Relaxed crystal structures

Ru16O45(NO3) (P321), no spin, relaxed in r2SCAN:
{"group": "P321", "cell": {"a": 9.5, "c": 8.746}, "sites": [["N", "1a", 0, 0, 0], ["Ru", "6g", 0.1852, 0.3485, 0.1352], ["Ru", "6g", 0.1644, 0.3311, 0.6258], ["Ru", "2d", "1/3", "2/3", 0.8699], ["Ru", "2d", "1/3", "2/3", 0.3902], ["O", "3e", 0.1327, 0, 0], ["O", "3e", 0.6673, 0, 0], ["O", "6g", 0.18, 0.4981, 0.0008], ["O", "3f", 0.178, 0, 0.5], ["O", "3f", 0.6769, 0, 0.5], ["O", "6g", 0.1732, 0.5001, 0.5035], ["O", "6g", 0.3168, -0.005, 0.2422], ["O", "6g", 0.8204, -0.002, 0.2514], ["O", "6g", 0.3348, 0.5047, 0.2554], ["O", "6g", 0.823, 0.5009, 0.2515]]}
